Relaxed structures from a DFT study of Li on Fe's site in Fe (Im-3m)

They can include metastable forms and reference structures, such as a clean host or a free molecule. Learned potentials proposed many of the starting structures, and made any amorphous part.

A periodic cell (Fe127Li, net moment 283.4 μB), relaxed in RPBE:
128
Lattice="0 11.4422 0 11.4422 0 0 0 0 -11.4422" pbc="T T T"
Fe 0 0 -11.439
Fe 2.859 0 -11.441
Fe 8.583 0 -11.441
Fe 0 2.859 -11.441
Fe 5.721 5.721 -11.44
Fe 0 8.583 -11.441
Fe 1.431 1.431 -10.012
Fe 4.288 1.43 -10.011
Fe 7.154 1.43 -10.011
Fe 10.012 1.431 -10.012
Fe 1.43 4.288 -10.011
Fe 4.292 4.292 -10.011
Fe 7.151 4.292 -10.011
Fe 10.013 4.288 -10.011
Fe 1.43 7.154 -10.011
Fe 4.292 7.151 -10.011
Fe 7.151 7.151 -10.011
Fe 10.013 7.154 -10.011
Fe 1.431 10.012 -10.012
Fe 4.288 10.013 -10.011
Fe 7.154 10.013 -10.011
Fe 10.012 10.012 -10.012
Li 0 0 -8.582
Fe 2.857 0 -8.582
Fe 5.721 0 -8.582
Fe 8.585 0 -8.582
Fe 0 2.857 -8.582
Fe 2.859 2.859 -8.582
Fe 5.721 2.861 -8.582
Fe 8.583 2.859 -8.582
Fe 0 5.721 -8.582
Fe 2.861 5.721 -8.582
Fe 5.721 5.721 -8.582
Fe 8.581 5.721 -8.582
Fe 0 8.585 -8.582
Fe 2.859 8.583 -8.582
Fe 5.721 8.581 -8.582
Fe 8.583 8.583 -8.582
Fe 1.431 1.431 -7.151
Fe 4.288 1.43 -7.152
Fe 7.154 1.43 -7.152
Fe 10.012 1.431 -7.151
Fe 1.43 4.288 -7.152
Fe 4.292 4.292 -7.152
Fe 7.151 4.292 -7.152
Fe 10.013 4.288 -7.152
Fe 1.43 7.154 -7.152
Fe 4.292 7.151 -7.152
Fe 7.151 7.151 -7.152
Fe 10.013 7.154 -7.152
Fe 1.431 10.012 -7.151
Fe 4.288 10.013 -7.152
Fe 7.154 10.013 -7.152
Fe 10.012 10.012 -7.151
Fe 0 0 -5.725
Fe 2.859 0 -5.723
Fe 5.721 0 -5.72
Fe 8.583 0 -5.723
Fe 0 2.859 -5.723
Fe 2.869 2.869 -5.712
Fe 5.721 2.864 -5.718
Fe 8.573 2.869 -5.712
Fe 0 5.721 -5.72
Fe 2.864 5.721 -5.718
Fe 5.721 5.721 -5.723
Fe 8.578 5.721 -5.718
Fe 0 8.583 -5.723
Fe 2.869 8.573 -5.712
Fe 5.721 8.578 -5.718
Fe 8.573 8.573 -5.712
Fe 1.43 1.43 -4.293
Fe 4.292 1.43 -4.29
Fe 7.151 1.43 -4.29
Fe 10.013 1.43 -4.293
Fe 1.43 4.292 -4.29
Fe 4.295 4.295 -4.286
Fe 7.147 4.295 -4.286
Fe 10.013 4.292 -4.29
Fe 4.295 7.147 -4.286
Fe 7.147 7.147 -4.286
Fe 1.43 7.151 -4.29
Fe 10.013 7.151 -4.29
Fe 1.43 10.013 -4.293
Fe 4.292 10.013 -4.29
Fe 7.151 10.013 -4.29
Fe 10.013 10.013 -4.293
Fe 0 0 -2.861
Fe 2.861 0 -2.861
Fe 5.721 0 -2.861
Fe 8.581 0 -2.861
Fe 0 2.861 -2.861
Fe 2.864 2.864 -2.861
Fe 5.721 2.858 -2.861
Fe 8.578 2.864 -2.861
Fe 0 5.721 -2.861
Fe 2.858 5.721 -2.861
Fe 5.721 5.721 -2.861
Fe 8.584 5.721 -2.861
Fe 0 8.581 -2.861
Fe 2.864 8.578 -2.861
Fe 5.721 8.584 -2.861
Fe 8.578 8.578 -2.861
Fe 1.43 1.43 -1.428
Fe 4.292 1.43 -1.431
Fe 7.151 1.43 -1.431
Fe 10.013 1.43 -1.428
Fe 1.43 4.292 -1.431
Fe 4.295 4.295 -1.435
Fe 7.147 4.295 -1.435
Fe 10.013 4.292 -1.431
Fe 4.295 7.147 -1.435
Fe 7.147 7.147 -1.435
Fe 1.43 7.151 -1.431
Fe 10.013 7.151 -1.431
Fe 1.43 10.013 -1.428
Fe 4.292 10.013 -1.431
Fe 7.151 10.013 -1.431
Fe 10.013 10.013 -1.428
Fe 5.721 0 -0.001
Fe 2.869 2.869 -0.009
Fe 5.721 2.864 -0.003
Fe 8.573 2.869 -0.009
Fe 0 5.721 -0.001
Fe 2.864 5.721 -0.003
Fe 8.578 5.721 -0.003
Fe 2.869 8.573 -0.009
Fe 5.721 8.578 -0.003
Fe 8.573 8.573 -0.009

A periodic cell (Fe127Li, net moment 264.7 μB), relaxed in PBEsol:
128
Lattice="0 11.1466 0 11.1466 0 0 0 0 -11.1466" pbc="T T T"
Fe 0 0 -11.127
Fe 2.784 0 -11.144
Fe 8.362 0 -11.144
Fe 0 2.784 -11.144
Fe 5.573 5.573 -11.145
Fe 0 8.362 -11.144
Fe 1.4 1.4 -9.76
Fe 4.18 1.393 -9.753
Fe 6.967 1.393 -9.753
Fe 9.746 1.4 -9.76
Fe 1.393 4.18 -9.753
Fe 4.18 4.18 -9.752
Fe 6.967 4.18 -9.752
Fe 9.753 4.18 -9.753
Fe 1.393 6.967 -9.753
Fe 4.18 6.967 -9.752
Fe 6.967 6.967 -9.752
Fe 9.753 6.967 -9.753
Fe 1.4 9.746 -9.76
Fe 9.746 9.746 -9.76
Fe 4.18 9.753 -9.753
Fe 6.967 9.753 -9.753
Li 0 0 -8.36
Fe 2.768 0 -8.36
Fe 5.573 0 -8.36
Fe 8.379 0 -8.36
Fe 0 2.768 -8.36
Fe 2.784 2.784 -8.36
Fe 5.573 2.786 -8.36
Fe 8.362 2.784 -8.36
Fe 0 5.573 -8.36
Fe 2.786 5.573 -8.36
Fe 5.573 5.573 -8.36
Fe 8.361 5.573 -8.36
Fe 0 8.379 -8.36
Fe 2.784 8.362 -8.36
Fe 5.573 8.361 -8.36
Fe 8.362 8.362 -8.36
Fe 1.4 1.4 -6.959
Fe 4.18 1.393 -6.967
Fe 6.967 1.393 -6.967
Fe 9.746 1.4 -6.959
Fe 1.393 4.18 -6.967
Fe 4.18 4.18 -6.967
Fe 6.967 4.18 -6.967
Fe 9.753 4.18 -6.967
Fe 1.393 6.967 -6.967
Fe 4.18 6.967 -6.967
Fe 6.967 6.967 -6.967
Fe 9.753 6.967 -6.967
Fe 1.4 9.746 -6.959
Fe 9.746 9.746 -6.959
Fe 4.18 9.753 -6.967
Fe 6.967 9.753 -6.967
Fe 0 0 -5.592
Fe 2.784 0 -5.576
Fe 5.573 0 -5.574
Fe 8.362 0 -5.576
Fe 0 2.784 -5.576
Fe 2.791 2.791 -5.569
Fe 5.573 2.787 -5.573
Fe 8.356 2.791 -5.569
Fe 0 5.573 -5.574
Fe 2.787 5.573 -5.573
Fe 5.573 5.573 -5.575
Fe 8.359 5.573 -5.573
Fe 0 8.362 -5.576
Fe 2.791 8.356 -5.569
Fe 5.573 8.359 -5.573
Fe 8.356 8.356 -5.569
Fe 1.393 1.393 -4.18
Fe 4.18 1.393 -4.18
Fe 6.967 1.393 -4.18
Fe 9.753 1.393 -4.18
Fe 1.393 4.18 -4.18
Fe 4.181 4.181 -4.179
Fe 6.966 4.181 -4.179
Fe 9.754 4.18 -4.18
Fe 1.393 6.967 -4.18
Fe 4.181 6.966 -4.179
Fe 6.966 6.966 -4.179
Fe 9.754 6.967 -4.18
Fe 1.393 9.753 -4.18
Fe 4.18 9.754 -4.18
Fe 6.967 9.754 -4.18
Fe 9.753 9.753 -4.18
Fe 0 0 -2.787
Fe 2.786 0 -2.787
Fe 5.573 0 -2.787
Fe 8.361 0 -2.787
Fe 0 2.786 -2.787
Fe 2.787 2.787 -2.787
Fe 5.573 2.785 -2.787
Fe 8.359 2.787 -2.787
Fe 0 5.573 -2.787
Fe 2.785 5.573 -2.787
Fe 5.573 5.573 -2.787
Fe 8.361 5.573 -2.787
Fe 0 8.361 -2.787
Fe 2.787 8.359 -2.787
Fe 5.573 8.361 -2.787
Fe 8.359 8.359 -2.787
Fe 1.393 1.393 -1.393
Fe 4.18 1.393 -1.393
Fe 6.967 1.393 -1.393
Fe 9.753 1.393 -1.393
Fe 1.393 4.18 -1.393
Fe 4.181 4.181 -1.394
Fe 6.966 4.181 -1.394
Fe 9.754 4.18 -1.393
Fe 1.393 6.967 -1.393
Fe 4.181 6.966 -1.394
Fe 6.966 6.966 -1.394
Fe 9.754 6.967 -1.393
Fe 1.393 9.753 -1.393
Fe 4.18 9.754 -1.393
Fe 6.967 9.754 -1.393
Fe 9.753 9.753 -1.393
Fe 5.573 0 0.001
Fe 2.791 2.791 -0.004
Fe 5.573 2.787 -0.001
Fe 8.356 2.791 -0.004
Fe 0 5.573 0.001
Fe 2.787 5.573 -0.001
Fe 8.359 5.573 -0.001
Fe 2.791 8.356 -0.004
Fe 5.573 8.359 -0.001
Fe 8.356 8.356 -0.004
